Relaxed structures: Fm-3m CaF2(110) on R-3m Bi2Te2Se(0001)

4 cells of CaF2(110) on 5 of Bi2Te2Se(0001), with [1-10] along [10-10]; the film is strained by −0.8% and −2.8% in the plane and +1.9% along its normal. The learned potential PET-MAD placed the film on the substrate, for up to three pairs of terminations. DFT then relaxed up to 6 Å on each side of the interface, with the rest of the substrate held and the rest of the film rigid, and the same atoms of each slab alone.

The interface (30 Bi, 40 Ca, 80 F, 15 Se and 30 Te atoms), relaxed in r2SCAN+rVV10:
195
Lattice="0 7.4588 0 -10.7658 -3.7294 0 0 0 61.44" pbc="T T F"
Te -10.757 -3.725 6.503
Te -8.604 0.005 6.503
Te -4.298 0.005 6.503
Te -6.451 3.734 6.503
Te -2.145 3.734 6.503
Bi -8.606 -2.481 8.258
Bi -10.759 1.248 8.258
Bi -6.453 1.248 8.258
Bi -2.147 1.248 8.258
Bi -4.3 4.977 8.258
Se -10.761 -1.24 10.109
Se -6.455 -1.24 10.109
Se -8.608 2.49 10.109
Se -4.302 2.49 10.109
Se -2.148 6.219 10.109
Bi -8.613 0 11.945
Bi -4.306 0 11.945
Bi 0 0 11.945
Bi -6.46 3.729 11.945
Bi -2.153 3.729 11.945
Te -8.613 -2.486 13.704
Te -6.46 1.243 13.704
Te -2.153 1.243 13.704
Te -4.306 4.973 13.704
Te 0 4.973 13.704
Te -6.46 -1.243 16.808
Te -8.613 2.486 16.808
Te -4.306 2.486 16.808
Te 0 2.486 16.808
Te -2.153 6.216 16.808
Bi -8.613 0 18.567
Bi -4.306 0 18.567
Bi 0 0 18.567
Bi -6.46 3.729 18.567
Bi -2.153 3.729 18.567
Se -8.613 -2.486 20.414
Se -6.46 1.243 20.414
Se -2.153 1.243 20.414
Se -4.306 4.973 20.414
Se 0 4.973 20.414
Bi -6.46 -1.243 22.26
Bi -8.613 2.486 22.26
Bi -4.306 2.486 22.26
Bi 0 2.486 22.26
Bi -2.153 6.216 22.26
Te -8.613 0 24.019
Te -4.306 0 24.019
Te 0 0 24.019
Te -6.46 3.729 24.019
Te -2.153 3.729 24.019
Te -8.613 -2.486 27.123
Te -6.46 1.243 27.123
Te -2.153 1.243 27.123
Te -4.306 4.973 27.123
Te 0 4.972 27.123
Bi -6.46 -1.243 28.882
Bi -8.613 2.486 28.882
Bi -4.306 2.486 28.882
Bi 0 2.486 28.882
Bi -2.153 6.216 28.882
Se -8.62 -0.007 30.722
Se -4.318 -0.006 30.724
Se -6.449 3.723 30.725
Se -2.146 3.722 30.722
Se -0.001 7.453 30.732
Bi -8.609 -2.557 32.559
Bi -6.475 1.227 32.569
Bi -2.165 1.174 32.559
Bi -4.299 4.953 32.567
Bi -0.004 4.985 32.584
Te -0.002 2.457 34.232
Te -6.472 -1.266 34.278
Te -4.296 2.465 34.282
Te -8.604 2.468 34.365
Te -2.166 6.198 34.362
F -9.488 -3.175 37.315
F -4.103 0.541 37.31
F -9.487 0.552 37.312
F -6.724 0.566 37.317
F -1.339 0.555 37.315
F -6.724 4.271 37.31
F -4.103 4.296 37.317
F -1.34 4.28 37.311
Ca -5.414 -1.311 37.487
Ca -5.413 2.418 37.485
Ca -0.03 2.417 37.506
Ca -0.031 6.146 37.465
Ca -8.105 0.555 39.202
Ca -2.722 0.55 39.201
Ca -8.105 4.279 39.201
Ca -2.722 4.284 39.202
F -9.458 -1.312 39.313
F -6.749 -1.313 39.299
F -4.079 -1.311 39.309
F -9.466 2.417 39.293
F -6.748 2.418 39.308
F -4.079 2.416 39.299
F -1.369 2.418 39.314
F -1.361 6.145 39.293
F -9.431 -3.179 41.218
Ca -5.414 -1.312 41.246
F -1.398 0.55 41.218
F -9.431 0.555 41.219
F -6.781 0.551 41.218
F -4.048 0.554 41.219
Ca -5.414 2.417 41.246
Ca -0.031 2.417 41.25
F -6.781 4.283 41.219
F -4.048 4.28 41.218
F -1.398 4.284 41.219
Ca -0.031 6.146 41.242
F -9.473 -1.312 43.17
F -6.739 -1.312 43.17
F -4.09 -1.312 43.17
Ca -8.105 0.553 43.17
Ca -2.723 0.553 43.17
F -9.473 2.417 43.17
F -6.739 2.417 43.17
F -4.09 2.417 43.17
F -1.357 2.417 43.17
Ca -8.105 4.282 43.17
Ca -2.723 4.282 43.17
F -1.357 6.147 43.17
F -9.431 -3.177 45.125
Ca -5.414 -1.312 45.125
F -9.431 0.553 45.125
F -6.781 0.552 45.125
F -4.048 0.553 45.125
F -1.398 0.552 45.125
Ca -5.414 2.418 45.125
Ca -0.031 2.418 45.125
F -6.781 4.282 45.125
F -4.048 4.282 45.125
F -1.398 4.282 45.125
Ca -0.031 6.147 45.125
F -9.473 -1.312 47.08
F -6.739 -1.312 47.08
F -4.09 -1.312 47.08
Ca -8.105 0.553 47.08
Ca -2.723 0.553 47.08
F -9.473 2.417 47.08
F -6.739 2.417 47.08
F -4.09 2.417 47.08
F -1.357 2.417 47.08
Ca -8.105 4.282 47.08
Ca -2.723 4.282 47.08
F -1.357 6.147 47.08
F -9.431 -3.177 49.035
Ca -5.414 -1.312 49.035
F -9.431 0.553 49.035
F -6.781 0.552 49.035
F -4.048 0.553 49.035
F -1.398 0.552 49.035
Ca -5.414 2.418 49.035
Ca -0.031 2.418 49.035
F -6.781 4.282 49.035
F -4.048 4.282 49.035
F -1.398 4.282 49.035
Ca -0.031 6.147 49.035
F -9.474 -1.313 50.999
F -6.736 -1.313 50.999
F -4.091 -1.313 50.999
Ca -8.105 0.552 50.968
Ca -2.722 0.552 50.968
F -9.474 2.416 50.999
F -6.736 2.416 50.999
F -4.091 2.416 50.999
F -1.353 2.416 50.999
Ca -8.105 4.282 50.968
Ca -2.722 4.282 50.968
F -1.353 6.145 50.999
F -9.438 -3.179 52.923
F -9.438 0.55 52.923
F -6.776 0.551 52.921
F -4.056 0.55 52.923
F -1.393 0.551 52.921
F -6.776 4.28 52.921
F -4.056 4.279 52.923
F -1.393 4.28 52.921
Ca -5.415 -1.314 53.024
Ca -5.415 2.415 53.024
Ca -0.032 2.415 53.024
Ca -0.032 6.145 53.024
Ca -8.106 0.55 54.734
Ca -2.723 0.55 54.734
Ca -8.106 4.279 54.734
Ca -2.723 4.279 54.734
F -9.406 -1.316 54.926
F -6.804 -1.315 54.922
F -4.024 -1.316 54.926
F -9.406 2.414 54.926
F -6.804 2.415 54.922
F -4.024 2.414 54.926
F -1.421 2.415 54.922
F -1.421 6.144 54.922

The strained slab of Fm-3m CaF2(110) alone (40 Ca and 80 F atoms), relaxed in r2SCAN+rVV10:
120
Lattice="0 7.4588 0 -10.7658 -3.7294 0 0 0 30.72" pbc="T T F"
F -9.492 -3.18 6.561
F -9.492 0.549 6.561
F -6.72 0.549 6.561
F -4.109 0.549 6.561
F -1.337 0.549 6.561
F -6.72 4.278 6.561
F -4.109 4.279 6.561
F -1.337 4.278 6.561
Ca -5.414 -1.316 6.734
Ca -5.414 2.414 6.734
Ca -0.032 2.414 6.734
Ca -0.032 6.143 6.734
Ca -8.106 0.55 8.452
Ca -2.723 0.55 8.452
Ca -8.106 4.279 8.452
Ca -2.723 4.279 8.452
F -9.464 -1.315 8.552
F -6.748 -1.315 8.551
F -4.082 -1.315 8.552
F -9.464 2.414 8.552
F -6.748 2.414 8.551
F -4.082 2.414 8.552
F -1.365 2.414 8.551
F -1.365 6.143 8.551
F -9.43 -3.179 10.469
Ca -5.415 -1.314 10.501
F -9.43 0.55 10.469
F -6.783 0.55 10.469
F -4.047 0.55 10.469
F -1.4 0.55 10.469
Ca -5.415 2.415 10.501
Ca -0.032 2.415 10.501
F -6.783 4.28 10.469
F -4.047 4.28 10.469
F -1.4 4.28 10.469
Ca -0.032 6.145 10.501
F -9.473 -1.314 12.427
F -6.74 -1.313 12.427
F -4.09 -1.314 12.427
Ca -8.106 0.552 12.427
Ca -2.723 0.552 12.427
F -9.473 2.416 12.427
F -6.74 2.416 12.427
F -4.09 2.416 12.427
F -1.357 2.416 12.427
Ca -8.106 4.281 12.427
Ca -2.723 4.281 12.427
F -1.357 6.146 12.427
F -9.432 -3.178 14.382
Ca -5.415 -1.313 14.382
F -9.432 0.552 14.382
F -6.782 0.551 14.382
F -4.049 0.552 14.382
F -1.399 0.551 14.382
Ca -5.415 2.417 14.382
Ca -0.032 2.417 14.382
F -6.782 4.28 14.382
F -4.049 4.281 14.382
F -1.399 4.28 14.382
Ca -0.032 6.146 14.382
F -9.473 -1.314 16.337
F -6.74 -1.313 16.337
F -4.09 -1.314 16.337
Ca -8.106 0.552 16.337
Ca -2.723 0.552 16.337
F -9.473 2.416 16.337
F -6.74 2.416 16.337
F -4.09 2.416 16.337
F -1.357 2.416 16.337
Ca -8.106 4.281 16.337
Ca -2.723 4.281 16.337
F -1.357 6.146 16.337
F -9.432 -3.178 18.292
Ca -5.415 -1.313 18.292
F -9.432 0.552 18.292
F -6.782 0.551 18.292
F -4.049 0.552 18.292
F -1.399 0.551 18.292
Ca -5.415 2.417 18.292
Ca -0.032 2.417 18.292
F -6.782 4.28 18.292
F -4.049 4.281 18.292
F -1.399 4.28 18.292
Ca -0.032 6.146 18.292
Ca -8.106 0.551 20.225
Ca -2.723 0.551 20.225
Ca -8.106 4.28 20.225
Ca -2.723 4.28 20.225
F -9.474 -1.314 20.256
F -6.736 -1.315 20.256
F -4.091 -1.314 20.256
F -9.474 2.415 20.256
F -6.736 2.415 20.256
F -4.091 2.415 20.256
F -1.353 2.415 20.256
F -1.353 6.144 20.256
F -9.439 -3.18 22.18
F -9.439 0.549 22.18
F -6.777 0.549 22.178
F -4.056 0.549 22.18
F -1.394 0.549 22.178
F -6.777 4.279 22.178
F -4.056 4.278 22.18
F -1.394 4.279 22.178
Ca -5.416 -1.315 22.28
Ca -5.416 2.414 22.28
Ca -0.033 2.414 22.28
Ca -0.033 6.143 22.28
Ca -8.107 0.549 23.991
Ca -2.724 0.549 23.991
Ca -8.107 4.278 23.991
Ca -2.724 4.278 23.991
F -9.407 -1.317 24.183
F -6.805 -1.316 24.178
F -4.024 -1.317 24.183
F -9.407 2.413 24.183
F -6.805 2.414 24.178
F -4.024 2.413 24.183
F -1.422 2.414 24.178
F -1.422 6.143 24.178
